Relaxed surfaces of Cs3Pt2Hg7 (I4/mmm)

Miller indices refer to the conventional cell with roughly a = 5.3 Å, c = 29.1 Å. A slab's termination, or an adsorbate's site, needn't be the most stable one. Unless it was free, the lattice is the bulk crystal's, which may come from another functional.

A (001) slab (3 Cs, 7 Hg and 2 Pt atoms), relaxed in r2SCAN+rVV10:
12
Lattice="5.3266 0 0 0 5.3266 0 0 0 27.1457" pbc="T T F"
Cs 0 0 8.143
Hg 2.663 2.663 8.187
Hg 2.663 0 10.843
Hg 0 2.663 10.843
Pt 2.663 2.663 10.887
Cs 0 0 13.573
Hg 2.663 2.663 13.573
Hg 2.663 0 16.302
Hg 0 2.663 16.302
Pt 2.663 2.663 16.259
Cs 0 0 19.003
Hg 2.663 2.663 18.959

A (101) slab (12 Cs, 28 Hg and 8 Pt atoms), relaxed in r2SCAN+rVV10 with the first 14 atoms held:
48
Lattice="10.6532 0 0 -2.6633 14.8586 0 0 0 26.8607" pbc="T T F"
Hg 2.663 4.818 11.775
Hg 7.99 4.818 11.775
Cs 2.663 8.609 12.466
Cs 7.99 8.609 12.466
Hg 0 11.246 12.946
Hg 5.327 11.246 12.946
Cs 2.663 13.904 13.43
Cs 7.99 13.904 13.43
Hg 2.663 1.703 13.915
Hg 7.99 1.703 13.915
Cs 0 4.34 14.395
Cs 5.327 4.34 14.395
Hg 0 8.131 15.086
Hg 5.327 8.131 15.086
Cs 7.984 14.637 8.144
Hg 2.59 2.743 8.612
Hg 8.063 2.743 8.613
Cs 5.327 5.314 9.135
Cs 0 5.393 9.169
Hg -0.018 9.294 9.809
Hg 5.336 9.266 9.8
Hg 2.648 11.954 10.203
Hg 7.974 11.715 10.316
Hg 5.015 14.536 10.329
Hg 0.315 14.553 10.306
Pt -0.026 11.93 10.404
Pt 5.319 11.904 10.397
Hg 5.327 2.148 11.191
Hg 0 2.161 11.253
Pt 2.663 2.164 11.285
Pt 7.991 2.16 11.283
Pt 0.001 10.785 15.576
Hg 2.664 10.788 15.608
Pt 5.326 10.789 15.578
Hg 7.989 10.801 15.67
Pt 2.689 1.019 16.456
Pt 7.998 1.045 16.464
Hg 5.343 1.234 16.544
Hg 5.638 13.271 16.531
Hg -0.315 13.255 16.554
Hg 0.016 0.995 16.657
Hg 2.681 3.655 17.052
Hg 7.98 3.683 17.061
Cs 2.664 7.556 17.692
Cs 7.99 7.635 17.726
Hg 0.074 10.206 18.248
Hg 5.254 10.206 18.248
Cs 2.669 13.171 18.716

A (105) slab (9 Cs, 21 Hg and 6 Pt atoms), relaxed in r2SCAN+rVV10 with the first 19 atoms held:
36
Lattice="5.3266 0 0 -2.6633 19.774 0 0 0 31.6686" pbc="T T F"
Cs 2.663 5.817 13.634
Pt 0 2.023 13.781
Hg 2.663 2.042 13.798
Cs 0 18.025 13.947
Hg 0 14.235 14.097
Pt 2.663 14.253 14.114
Cs 0 10.46 14.26
Hg 0 4.024 15.603
Hg 0 0.249 15.766
Hg 2.663 16.232 15.916
Hg 2.663 12.441 16.065
Hg 2.663 8.666 16.229
Cs 2.663 2.23 17.571
Hg 0 18.229 17.735
Pt 2.663 18.21 17.718
Cs 0 14.438 17.885
Hg 0 10.648 18.034
Pt 2.663 10.666 18.051
Cs 0 6.873 18.198
Hg 2.663 15.959 8.293
Hg 2.663 19.68 8.251
Cs 2.663 2.035 9.802
Cs 0 14.057 10.181
Hg 0 17.879 10.184
Pt 2.663 17.84 10.269
Hg 0 0.222 11.824
Hg 0 3.874 11.789
Hg 2.663 15.926 12.08
Hg 2.663 12.248 12.273
Hg 0 0.364 19.637
Hg 2.663 16.501 19.714
Hg 2.663 11.944 20.355
Pt 2.663 14.421 21.275
Hg 0 14.199 21.478
Cs 0 17.961 21.797
Hg 2.663 15.856 23.584

A (105) slab (15 Cs, 35 Hg and 10 Pt atoms), relaxed in r2SCAN+rVV10 with the first 19 atoms held:
60
Lattice="5.3266 0 0 -2.6633 19.774 0 0 0 39.5439" pbc="T T F"
Cs 2.663 2.23 17.571
Hg 0 18.229 17.735
Pt 2.663 18.21 17.718
Cs 0 14.438 17.885
Hg 0 10.648 18.034
Pt 2.663 10.666 18.051
Cs 0 6.873 18.198
Hg 0 0.437 19.541
Hg 2.663 16.436 19.704
Hg 2.663 12.645 19.854
Hg 2.663 8.854 20.003
Hg 2.663 5.078 20.166
Cs 0 18.417 21.509
Hg 0 14.642 21.673
Pt 2.663 14.623 21.656
Cs 0 10.851 21.822
Hg 0 7.06 21.972
Pt 2.663 7.079 21.989
Cs 0 3.285 22.136
Hg 2.672 19.618 8.208
Hg 2.662 15.97 8.357
Cs 2.671 2.03 9.668
Cs -0.002 14.084 10.174
Hg 0.005 17.91 10.172
Pt 2.668 17.885 10.316
Hg 0.008 3.794 11.725
Hg 0.009 0.331 11.797
Hg 2.661 15.952 12.126
Hg 2.662 12.279 12.232
Cs 2.668 5.782 13.584
Pt 0.022 2.073 13.829
Hg 2.684 2.109 13.769
Cs 0 18.132 13.83
Pt 2.66 14.22 14.129
Hg -0.003 14.252 14.077
Cs 0 10.57 14.259
Hg 0.004 4.096 15.629
Hg 0 0.271 15.796
Hg 2.663 16.258 15.881
Hg 2.662 12.447 16.093
Hg 2.664 8.737 16.161
Hg 2.632 12.85 23.63
Hg 2.631 16.517 23.608
Hg 2.778 5.151 23.818
Hg 2.65 9.051 23.795
Hg 2.612 1.455 24.047
Cs -0.007 14.608 25.548
Pt 2.566 11.053 25.576
Pt 3.575 3.397 25.677
Cs 0.019 7.01 25.723
Hg -0.088 10.954 25.663
Hg 0.897 3.425 25.871
Cs 5.087 0.05 26.297
Hg 2.799 9.16 27.425
Hg 2.72 12.773 27.668
Hg 3.515 4.564 28.085
Pt 3.469 7.098 28.912
Hg 0.795 6.833 29.162
Cs 0.146 10.507 29.643
Hg 2.897 8.305 31.301

A (211) slab (15 Cs, 35 Hg and 10 Pt atoms), relaxed in r2SCAN+rVV10 with the first 24 atoms held:
60
Lattice="11.9106 0 0 3.5732 14.6664 0 0 0 29.4384" pbc="T T F"
Hg 4.764 2.983 12.5
Pt 10.72 2.958 12.502
Hg 10.72 0.29 12.719
Hg 8.337 12.264 12.939
Pt 14.293 12.289 12.936
Hg 2.382 9.591 13.156
Cs 2.382 5.751 13.469
Hg 8.337 3.08 13.687
Cs 2.382 0.387 13.906
Hg 11.911 12.361 14.126
Cs 5.955 9.689 14.343
Hg 5.955 5.849 14.656
Pt 5.955 3.151 14.876
Hg 11.911 3.176 14.874
Hg 5.955 0.484 15.093
Hg 3.573 12.457 15.313
Pt 9.529 12.483 15.311
Hg 9.529 9.785 15.531
Cs 9.529 5.945 15.843
Hg 3.573 3.273 16.061
Cs 9.529 0.58 16.281
Hg 7.146 12.554 16.5
Cs 13.102 9.883 16.718
Hg 13.102 6.042 17.03
Hg 5.885 11.154 8.311
Cs 4.096 14.514 9.109
Cs 3.32 8.614 9.516
Hg 7.641 14.046 9.783
Hg 3.495 4.572 9.948
Hg 9.796 2.461 9.968
Hg 13.294 11.895 10.41
Pt 3.479 1.868 10.476
Cs 7.238 5.111 10.732
Pt 7.094 11.605 10.708
Hg 6.884 8.918 10.759
Hg 1.176 2.852 11.305
Cs 7.181 0.171 11.367
Cs 10.53 9.647 11.697
Hg 4.648 11.763 11.671
Hg 10.739 5.657 12.157
Hg 7.044 3.574 17.232
Pt 1.197 3.367 17.276
Pt 4.808 12.807 17.631
Hg 10.619 12.291 17.678
Hg 1.386 0.772 17.947
Hg 4.738 10.154 17.932
Cs 4.721 6.391 18.122
Hg 10.772 3.267 18.533
Cs 5.18 0.472 18.887
Hg 14.516 12.986 19.057
Hg 2.86 3.52 19.429
Hg 8.288 6.028 19.434
Pt 8.32 3.323 19.515
Cs 8.18 10.157 19.459
Pt 11.981 12.982 19.779
Hg 8.932 0.868 20.337
Hg 12.044 10.276 20.259
Hg 5.791 3.681 20.4
Cs 11.872 6.089 20.616
Hg 10.104 12.769 21.711

A (211) slab (24 Cs, 56 Hg and 16 Pt atoms), relaxed in r2SCAN+rVV10 with the first 24 atoms held:
96
Lattice="11.9106 0 0 3.5732 14.6664 0 0 0 36.5612" pbc="T T F"
Hg 3.573 3.273 16.061
Cs 9.529 0.58 16.281
Hg 7.146 12.554 16.5
Cs 13.102 9.883 16.718
Hg 13.102 6.042 17.03
Hg 7.146 3.37 17.248
Pt 1.191 3.345 17.25
Hg 1.191 0.677 17.468
Pt 4.764 12.676 17.685
Hg 10.72 12.651 17.687
Hg 4.764 9.978 17.905
Cs 4.764 6.138 18.218
Hg 10.72 3.467 18.435
Cs 4.764 0.774 18.655
Hg 14.293 12.747 18.874
Cs 8.337 10.076 19.092
Hg 8.337 6.236 19.405
Pt 8.337 3.538 19.625
Hg 2.382 3.563 19.622
Hg 8.337 0.871 19.842
Hg 5.955 12.844 20.061
Pt 11.911 12.869 20.059
Hg 11.911 10.172 20.279
Cs 11.911 6.331 20.592
Hg 6.543 10.816 8.622
Cs 4.522 14.484 8.623
Hg 3.624 3.83 9.901
Hg 10.002 1.893 10.099
Cs 7.304 4.42 10.218
Cs 4.363 8.13 10.211
Hg 13.482 12.827 10.398
Hg 7.247 13.177 10.639
Pt 3.452 1.186 10.822
Cs 10.831 9.785 11.325
Pt 7.049 10.444 11.288
Hg 1.175 2.54 11.357
Cs 6.932 0.09 11.463
Hg 4.67 11.688 11.723
Hg 7.734 7.844 11.883
Hg 10.105 5.754 12.134
Pt 10.718 3.108 12.494
Hg 4.606 2.788 12.644
Hg 10.73 0.39 12.765
Pt 14.29 12.361 12.966
Hg 14.222 9.637 13.052
Hg 8.375 11.846 13.126
Cs 2.134 5.63 13.33
Hg 8.314 3.162 13.627
Hg 6.191 5.771 13.66
Cs 2.373 0.104 13.894
Hg 11.887 12.409 14.088
Cs 5.846 9.479 14.51
Hg 11.907 3.137 14.886
Pt 5.965 3.343 14.871
Hg 5.953 0.64 15.116
Hg 3.575 12.374 15.337
Pt 9.553 12.622 15.341
Hg 9.542 9.858 15.39
Cs 9.465 5.988 15.782
Hg 5.96 3.619 20.831
Cs 11.886 1.021 21.176
Hg 9.548 12.937 21.251
Cs 3.631 10.302 21.488
Hg 3.615 6.394 21.746
Pt 3.544 3.687 21.976
Hg 9.506 3.818 22.018
Hg 3.585 1.019 22.286
Pt 7.155 12.992 22.386
Hg 13.129 13.059 22.399
Hg 7.187 10.322 22.858
Cs 7.206 6.491 23.079
Hg 1.219 3.944 23.254
Hg 4.831 13.195 23.646
Cs 7.217 1.126 23.693
Cs 10.893 10.677 24.009
Hg 10.834 6.835 24.154
Hg 4.683 3.985 24.325
Pt 10.703 4.146 24.394
Hg 8.296 13.093 24.742
Pt 14.35 13.569 24.68
Hg 10.885 1.536 25.026
Hg 14.519 10.921 25.092
Cs 2.577 7.104 25.221
Hg 8.388 4.064 25.7
Cs 2.592 1.029 26.181
Hg 12.253 13.59 26.303
Hg 12.43 4.306 26.477
Pt 5.911 4.09 26.641
Cs 6.09 10.793 26.645
Hg 6.089 6.784 26.69
Pt 9.669 13.591 26.897
Hg 6.326 1.552 27.384
Hg 3.355 4.318 27.426
Hg 9.841 10.934 27.508
Cs 9.696 6.848 27.765
Hg 7.83 13.488 28.893

A (110) slab (9 Cs, 21 Hg and 6 Pt atoms), relaxed in r2SCAN+rVV10 with the first 16 atoms held:
36
Lattice="7.5329 0 0 -3.7665 14.6179 0 0 0 27.6794" pbc="T T F"
Hg 1.883 2.702 11.956
Hg 5.65 2.702 11.956
Hg -1.883 11.916 11.956
Hg 1.883 11.916 11.956
Hg 0 0 13.84
Cs 3.766 0 13.84
Pt 0 2.676 13.84
Hg 0 5.383 13.84
Cs 3.766 5.382 13.84
Cs 0 9.236 13.84
Hg 3.766 9.235 13.84
Pt 3.766 11.942 13.84
Hg 1.883 2.702 15.723
Hg 5.65 2.702 15.723
Hg -1.883 11.916 15.723
Hg 1.883 11.916 15.723
Hg -2.292 11.606 8.668
Hg 2.292 11.606 8.668
Hg 0 14.17 9.408
Cs 0 5.037 9.714
Cs 0 0.181 9.927
Hg 3.766 4.725 10.086
Hg 0 8.893 10.071
Pt 0 11.588 10.081
Cs 3.766 8.656 10.2
Pt 3.766 2.032 10.266
Pt 0 12.586 17.413
Cs 0 5.962 17.479
Pt 3.766 3.03 17.598
Hg 3.766 5.725 17.609
Hg 0 9.893 17.593
Cs 3.766 14.437 17.753
Cs 3.766 9.581 17.966
Hg 3.766 0.448 18.271
Hg 1.475 3.012 19.011
Hg 6.058 3.012 19.011

A (312) slab (21 Cs, 49 Hg and 14 Pt atoms), relaxed in r2SCAN+rVV10 with the first 32 atoms held:
84
Lattice="15.0954 0 0 -3.7591 16.4194 0 0 0 28.7119" pbc="T T F"
Hg 1.207 4.596 12.155
Hg -0.673 12.806 12.155
Pt 9.684 9.129 12.376
Cs 14.156 1.513 12.683
Hg 12.276 9.723 12.683
Pt -0.228 10.316 12.989
Hg 10.13 6.639 13.21
Hg 8.25 14.849 13.21
Cs 4.272 2.706 13.299
Hg 2.393 10.916 13.299
Hg 8.003 3.56 13.74
Cs 6.124 11.77 13.74
Hg 0.267 7.837 13.829
Hg -1.613 16.047 13.829
Pt 10.624 4.16 14.05
Hg 13.216 4.754 14.356
Cs 11.336 12.963 14.356
Pt 0.712 5.347 14.662
Hg 11.07 1.67 14.883
Hg 9.19 9.88 14.883
Hg 3.333 5.947 14.972
Cs 1.453 14.157 14.972
Cs 7.064 6.801 15.413
Hg 5.184 15.011 15.413
Hg 1.207 2.868 15.502
Hg -0.673 11.078 15.502
Pt 7.805 15.611 15.723
Cs 12.276 7.995 16.029
Hg 10.396 16.204 16.029
Pt 1.652 0.378 16.336
Hg 10.13 4.911 16.557
Hg 8.25 13.121 16.557
Cs 5.026 1.122 8.123
Hg 14.013 2.62 8.484
Hg 8.836 2.102 8.619
Hg 10.641 5.134 8.601
Hg -0.703 14.317 8.79
Pt 11.441 2.608 9.16
Cs 11.876 11.369 9.196
Hg 12.194 0.103 9.7
Pt 1.023 3.562 9.77
Hg 3.637 4.215 9.879
Cs 2.382 12.566 9.948
Hg 10.208 7.84 10.045
Hg 1.993 1.189 10.302
Hg 6.296 13.341 10.284
Cs 7.462 5.213 10.402
Hg 0.004 9.559 10.379
Cs 13.46 6.048 10.602
Hg 11.416 14.777 10.628
Pt 8.846 14.111 10.746
Pt -1.115 15.266 11.332
Hg 10.705 3.437 11.528
Cs 3.183 7.689 11.505
Hg 9.115 11.594 11.522
Hg 1.51 15.893 11.567
Cs 9.062 0.222 11.879
Hg 7.057 8.566 11.996
Hg 4.28 0.942 16.715
Cs 2.275 9.286 16.833
Hg 6.068 10.034 17.145
Cs 8.153 1.819 17.207
Hg 0.631 6.07 17.184
Hg -1.538 14.333 17.19
Pt 8.692 10.661 17.38
Pt -1.269 11.815 17.966
Cs 12.972 3.459 18.11
Hg 11.257 11.15 18.084
Cs 3.874 4.294 18.31
Hg 7.573 16.368 18.333
Hg 9.343 8.319 18.41
Hg 1.281 12.585 18.428
Hg 1.128 1.667 18.667
Hg 7.699 5.292 18.833
Cs 5.196 13.361 18.764
Pt 10.313 5.945 18.942
Hg -0.857 9.404 19.012
Cs 10.797 14.557 19.516
Pt -0.105 6.9 19.552
Hg 8.28 11.61 19.922
Hg 0.696 4.373 20.11
Hg 2.5 7.405 20.093
Hg 12.418 6.887 20.227
Cs 6.31 8.385 20.589

A (318) slab (21 Cs, 49 Hg and 14 Pt atoms), relaxed in r2SCAN+rVV10 with the first 40 atoms held:
84
Lattice="16.8442 0 0 5.0533 16.096 0 0 0 30.0649" pbc="T T F"
Hg 10.107 14.028 12.696
Cs 18.529 14.029 12.696
Hg 6.738 9.824 12.779
Cs 15.16 9.823 12.78
Pt 16.844 1.095 13.093
Hg 9.264 7.037 13.137
Hg 17.686 7.037 13.137
Cs 3.369 4.231 13.503
Hg 11.791 4.231 13.503
Hg 5.895 1.424 13.869
Hg 14.318 1.424 13.869
Pt 6.738 7.366 13.912
Hg 5.053 14.733 14.226
Cs 13.475 14.734 14.226
Cs 10.107 10.528 14.309
Hg 18.529 10.529 14.309
Pt 11.791 1.8 14.623
Hg 4.211 7.742 14.666
Hg 12.633 7.742 14.666
Hg 6.738 4.936 15.032
Cs 15.16 4.936 15.032
Hg 0.842 2.13 15.398
Hg 9.264 2.13 15.398
Pt 18.529 8.071 15.442
Cs 5.053 11.234 15.839
Hg 13.475 11.234 15.839
Cs 8.422 15.439 15.756
Hg 16.844 15.438 15.756
Pt 6.738 2.505 16.153
Hg 7.58 8.447 16.196
Hg 16.002 8.447 16.196
Cs 10.107 5.641 16.562
Hg 18.529 5.641 16.562
Hg 4.211 2.835 16.928
Hg 12.633 2.835 16.928
Pt 13.475 8.776 16.972
Hg 6.738 0.047 17.286
Cs 15.16 0.048 17.285
Hg 8.422 11.939 17.368
Cs 16.844 11.939 17.369
Hg 5.855 6.196 8.071
Hg 15.979 8.05 9.48
Hg 1.933 4.587 9.75
Cs 8.558 8.184 9.715
Hg 4.171 2.266 9.898
Cs 2.822 8.119 9.993
Pt 4.551 4.903 10.061
Cs 13.456 2.802 10.277
Hg 10.761 5.288 10.253
Hg 20.979 16.077 10.777
Hg 7.663 0.039 11.036
Pt 16.764 5.886 10.951
Cs 6.893 13.542 11.037
Cs 7.641 3.593 11.344
Hg 11.813 9.147 11.264
Pt 5.037 0.404 11.605
Hg 14.249 6.306 11.587
Hg 5.667 6.625 11.649
Hg 16.787 3.338 11.697
Hg 2.495 0.793 12.25
Hg 10.501 1.039 12.322
Pt 11.762 6.662 12.383
Pt 1.713 3.209 17.682
Hg 2.975 8.833 17.743
Hg 10.98 9.078 17.815
Hg 7.808 3.246 18.416
Hg 13.533 6.533 18.368
Hg 16.07 3.565 18.478
Pt 8.438 9.467 18.46
Cs 5.834 6.279 18.721
Hg 1.662 0.724 18.801
Hg 5.812 9.832 19.029
Cs 11.636 12.425 19.028
Pt 13.556 3.985 19.114
Hg 14.394 9.89 19.287
Hg 2.714 4.583 19.812
Cs 16.863 7.069 19.788
Pt 8.924 4.968 20.004
Cs 10.653 1.752 20.072
Hg 9.305 7.606 20.167
Cs 4.917 1.688 20.35
Hg 11.543 5.284 20.315
Hg 14.34 1.821 20.585
Hg 7.62 3.676 21.994

A (114) slab (12 Cs, 28 Hg and 8 Pt atoms), relaxed in r2SCAN+rVV10 with the first 24 atoms held:
48
Lattice="7.5329 0 0 3.7665 16.4447 0 0 0 31.8016" pbc="T T F"
Pt 3.766 5.439 12.778
Cs 3.766 14.328 13.121
Hg 7.533 14.328 13.122
Hg 5.65 11.082 13.567
Hg 9.416 11.082 13.567
Hg 3.766 7.818 14.004
Cs 7.533 7.818 14.004
Hg 1.883 4.554 14.44
Hg 5.65 4.554 14.44
Cs 3.766 1.309 14.887
Hg 7.533 1.308 14.886
Pt 3.766 10.197 15.23
Pt 7.533 3.714 16.126
Hg 3.766 12.603 16.47
Cs 7.533 12.602 16.469
Hg 5.65 9.357 16.915
Hg 9.416 9.357 16.915
Cs 3.766 6.093 17.352
Hg 7.533 6.093 17.352
Hg 1.883 2.829 17.788
Hg 5.65 2.829 17.788
Cs 3.766 16.028 18.235
Hg 7.533 16.027 18.234
Pt 7.533 8.472 18.578
Cs 5.743 6.9 7.131
Hg 2.011 7.769 8.119
Pt 7.474 7.524 9.893
Hg 6.19 13.425 10.13
Hg 8.292 10.047 10.185
Cs 4.485 9.901 10.399
Hg 5.455 6.214 10.902
Hg 2.189 6.759 11.091
Cs 7.909 3.504 11.295
Hg 4.165 3.025 11.559
Pt 7.524 11.901 11.925
Pt 3.758 1.996 19.48
Cs 4.079 10.454 19.953
Hg 7.893 10.668 20.153
Hg 5.93 7.24 20.276
Hg 9.19 7.49 20.375
Hg 1.46 1.692 20.845
Hg 6.044 1.657 20.848
Hg 3.625 4.296 20.864
Pt 3.777 6.824 21.737
Cs 7.431 4.723 22.523
Hg 5.444 8.494 23.126
Cs 9.141 9.205 23.691
Hg 3.522 5.583 24.11

A (114) slab (18 Cs, 42 Hg and 12 Pt atoms), relaxed in r2SCAN+rVV10 with the first 24 atoms held:
72
Lattice="7.5329 0 0 3.7665 16.4447 0 0 0 38.4977" pbc="T T F"
Pt 7.533 3.714 16.126
Hg 3.766 12.603 16.47
Cs 7.533 12.602 16.469
Hg 5.65 9.357 16.915
Hg 9.416 9.357 16.915
Cs 3.766 6.093 17.352
Hg 7.533 6.093 17.352
Hg 1.883 2.829 17.788
Hg 5.65 2.829 17.788
Cs 3.766 16.028 18.235
Hg 7.533 16.027 18.234
Pt 7.533 8.472 18.578
Pt 3.766 1.988 19.474
Cs 3.766 10.877 19.817
Hg 7.533 10.878 19.818
Hg 1.883 7.632 20.263
Hg 5.65 7.632 20.263
Hg 3.766 4.367 20.7
Cs 7.533 4.367 20.7
Hg 1.883 1.103 21.136
Hg 5.65 1.103 21.136
Hg 3.766 14.302 21.582
Cs 7.533 14.303 21.583
Pt 3.766 6.746 21.926
Cs 5.718 7.204 7.411
Hg 1.975 8.121 8.334
Pt 7.473 7.845 10.138
Hg 5.974 13.606 10.431
Hg 8.228 10.381 10.546
Cs 4.447 9.97 10.698
Hg 5.619 6.221 11.077
Hg 2.122 6.651 11.132
Cs 8.097 3.317 11.392
Hg 4.389 2.968 11.619
Cs 10.229 14.726 12.206
Pt 7.484 12.287 12.273
Pt 3.773 5.377 12.787
Hg 6.538 14.619 13.436
Hg 9.566 11.256 13.542
Hg 5.388 11.623 13.743
Cs 7.415 8.187 13.789
Hg 3.682 7.808 13.957
Hg 5.72 4.593 14.413
Hg 1.857 4.674 14.493
Hg 7.387 1.388 14.699
Cs 3.653 1.462 14.932
Pt 3.763 10.162 15.233
Pt 7.525 0.257 22.806
Hg 3.843 9.061 23.297
Cs 7.598 9.126 23.287
Hg 5.676 5.883 23.536
Hg 1.945 5.958 23.656
Hg 7.468 2.547 24.185
Cs 3.683 2.616 24.164
Hg 5.582 15.836 24.515
Hg 9.444 15.871 24.522
Cs 3.763 12.515 24.94
Hg 7.539 12.678 25.007
Pt 7.551 5.034 25.189
Pt 7.508 15.116 26.209
Cs 4.192 7.059 26.651
Hg 7.988 7.187 26.835
Hg 5.907 3.824 26.877
Hg 1.666 4.126 27.071
Hg 3.578 0.941 27.634
Hg 5.217 14.715 27.568
Hg 9.794 14.708 27.558
Pt 3.807 3.484 28.454
Cs 7.341 1.368 29.202
Hg 5.64 5.037 29.767
Cs 1.764 5.868 30.41
Hg 3.247 2.242 30.788

A (111) slab (18 Cs, 42 Hg and 12 Pt atoms), relaxed in r2SCAN+rVV10 with the first 29 atoms held:
72
Lattice="7.5329 0 0 -3.7665 29.4775 0 0 0 29.4546" pbc="T T F"
Cs 0 23.658 12.761
Hg 3.766 23.657 12.76
Hg 1.883 11.578 13.103
Hg 5.65 11.578 13.103
Pt 3.766 26.342 13.106
Cs 0 28.996 13.448
Hg 3.766 28.996 13.448
Pt 0 2.173 13.79
Hg -1.883 16.937 13.793
Hg 1.883 16.937 13.793
Hg 0 4.857 14.136
Cs 3.766 4.857 14.136
Cs 0 8.679 14.628
Hg 3.766 8.678 14.628
Pt 3.766 11.363 14.974
Hg -1.883 26.076 14.971
Hg 1.883 26.076 14.971
Cs 0 14.017 15.316
Hg 3.766 14.017 15.316
Hg 1.883 1.958 15.661
Hg 5.65 1.958 15.661
Pt 3.766 16.671 15.658
Cs 0 19.355 16.004
Hg 3.766 19.356 16.004
Hg 0 23.176 16.496
Cs 3.766 23.177 16.496
Hg 1.883 11.097 16.839
Hg 5.65 11.097 16.839
Pt 0 25.861 16.842
Hg 3.921 4.769 8.069
Cs 3.772 24.445 9.02
Hg -0.002 25.567 9.095
Cs 7.501 0.218 9.628
Hg -1.291 17.787 9.715
Hg 3.728 1.322 9.853
Cs 0.079 5.717 9.944
Pt 0.005 28.162 10.044
Cs 3.653 10.305 10.16
Pt 3.758 3.905 10.612
Hg 0.699 14.669 10.845
Hg -0.114 9.535 10.869
Hg 3.853 6.6 10.951
Cs 4.414 14.651 11.311
Hg -1.914 26.792 11.254
Hg 1.91 26.774 11.255
Pt -0.013 12.181 11.382
Hg 5.882 2.92 11.832
Hg 1.674 2.87 11.851
Pt -0.008 16.98 11.957
Cs 3.716 19.662 12.036
Hg -0.04 19.678 12.28
Pt 3.775 1.59 17.442
Cs 3.782 28.928 17.525
Hg -2.061 16.283 17.603
Hg 0.058 28.416 17.59
Hg 2.16 16.407 17.729
Hg 3.767 4.265 17.822
Cs -0.015 4.171 18.154
Cs 3.779 8.027 18.307
Hg 0.013 8.126 18.377
Hg -2.224 25.762 18.393
Hg 2.231 25.765 18.39
Pt -0.007 10.822 18.704
Pt 0 16.121 19.175
Hg -0.139 13.451 19.256
Hg 0.895 18.659 19.625
Hg 2.493 1.544 19.806
Cs 4.644 18.974 19.899
Hg 2.283 10.822 20.091
Hg 5.224 10.877 20.086
Cs 3.584 14.269 20.386
Hg -0.645 16.078 21.77

A (111) slab (27 Cs, 63 Hg and 18 Pt atoms), relaxed in r2SCAN+rVV10 with the first 27 atoms held:
108
Lattice="7.5329 0 0 -3.7665 29.4775 0 0 0 35.058" pbc="T T F"
Hg 1.883 1.958 15.661
Hg 5.65 1.958 15.661
Pt 3.766 16.671 15.658
Cs 0 19.355 16.004
Hg 3.766 19.356 16.004
Hg 0 23.176 16.496
Cs 3.766 23.177 16.496
Hg 1.883 11.097 16.839
Hg 5.65 11.097 16.839
Pt 0 25.861 16.842
Hg 0 28.515 17.184
Cs 3.766 28.515 17.184
Pt 3.766 1.692 17.526
Hg -1.883 16.456 17.529
Hg 1.883 16.456 17.529
Cs 0 4.375 17.871
Hg 3.766 4.376 17.872
Hg 0 8.197 18.364
Cs 3.766 8.198 18.364
Pt 0 10.881 18.71
Hg -1.883 25.595 18.706
Hg 1.883 25.595 18.706
Hg 0 13.536 19.052
Cs 3.766 13.536 19.052
Hg 1.883 1.476 19.397
Hg 5.65 1.476 19.397
Pt 0 16.19 19.394
Hg 3.665 5.761 8.524
Hg 0.018 26.018 8.911
Cs 3.782 24.876 9.065
Cs 0.033 5.449 9.844
Cs 2.74 9.698 9.792
Cs -0.015 0.21 9.88
Hg 3.742 1.635 9.95
Hg -1.357 17.327 9.855
Pt 0.003 28.461 10.198
Pt 3.774 4.243 10.775
Hg 6.312 8.935 10.927
Hg 0.151 13.897 11.232
Cs 3.856 14.659 11.309
Pt -0.005 11.249 11.373
Hg 4.417 6.788 11.475
Hg -1.669 26.804 11.492
Hg 1.679 26.813 11.492
Hg 1.766 2.955 11.978
Hg 5.737 2.955 12.02
Pt -0.013 16.43 12.036
Cs 3.828 19.678 12.076
Hg 0.079 19.191 12.281
Hg 3.825 23.591 12.616
Cs 0.051 23.462 12.676
Hg 5.337 11.475 12.826
Hg 2.046 11.563 12.979
Pt 3.768 26.249 13.067
Hg 3.774 28.932 13.515
Cs 0.003 29.374 13.464
Pt 0.003 2.133 13.798
Hg 3.775 8.785 13.821
Hg 1.943 16.832 13.762
Hg -1.897 16.913 13.819
Hg -0.17 4.895 14.052
Cs 3.605 4.998 14.392
Cs -0.016 8.804 14.461
Hg -1.837 26.035 14.914
Hg 1.844 26.049 14.921
Pt 3.769 11.294 14.989
Cs -0.068 13.921 15.069
Hg 3.711 13.979 15.293
Cs 3.802 18.783 19.765
Hg 0.033 18.866 19.877
Hg 3.782 22.557 20.257
Cs 0.012 22.731 20.296
Pt 3.761 25.245 20.542
Hg 1.84 10.553 20.606
Hg 5.662 10.61 20.588
Cs -0.097 28.053 21.012
Hg 3.704 27.87 21.095
Pt 0.013 1.061 21.18
Hg 1.799 16.005 21.297
Hg -1.703 15.989 21.391
Cs 3.928 3.654 21.69
Hg 0.158 3.697 21.871
Cs -0.236 7.43 21.929
Pt 3.766 10.183 22.432
Hg 3.531 7.48 22.534
Hg -1.956 25.149 22.461
Hg 1.925 25.179 22.455
Hg 3.85 12.82 22.93
Pt 3.775 15.489 22.925
Hg 5.821 0.652 23.124
Cs 0.081 13.349 23.244
Hg 1.653 1.05 23.275
Hg 3.906 18.16 23.428
Cs 0.143 18.416 23.782
Hg 1.492 9.99 23.891
Hg 6.005 10.08 23.943
Cs 3.842 22.161 24.09
Hg 0.082 22.56 24.086
Pt -0.022 25.275 24.291
Pt 3.814 1.127 24.775
Hg -0.176 27.915 24.851
Hg 5.769 3.063 25.089
Cs 1.956 4.287 25.419
Hg 2.662 15.542 25.373
Hg -2.335 25.404 25.65
Hg 2.289 25.381 25.644
Cs 3.56 28.932 26.281
Hg 3.232 0.999 27.396

A (101) slab (6 Cs, 14 Hg and 4 Pt atoms), relaxed in r2SCAN+rVV10 with the first 9 atoms held:
24
Lattice="5.3266 0 0 -2.6633 14.8586 0 0 0 26.3764" pbc="T T F"
Hg 0 2.181 11.294
Pt 2.663 2.156 11.29
Hg 2.663 4.818 11.775
Cs 2.663 8.609 12.466
Hg 0 11.246 12.946
Cs 2.663 13.904 13.43
Hg 2.663 1.703 13.915
Cs 0 4.34 14.395
Hg 0 8.131 15.086
Cs 2.663 14.606 8.104
Hg 2.663 2.531 8.588
Cs 0 5.248 9.159
Hg 0 9.19 9.738
Hg 2.663 11.683 10.259
Pt 0 11.81 10.361
Hg 0 14.435 10.589
Pt 0 10.79 15.568
Hg 2.663 10.817 15.658
Pt 2.663 1.047 16.451
Hg 0 1.045 16.63
Hg 0 13.26 16.593
Hg 2.663 3.689 17.036
Cs 2.663 7.602 17.769
Hg 0 10.178 18.237
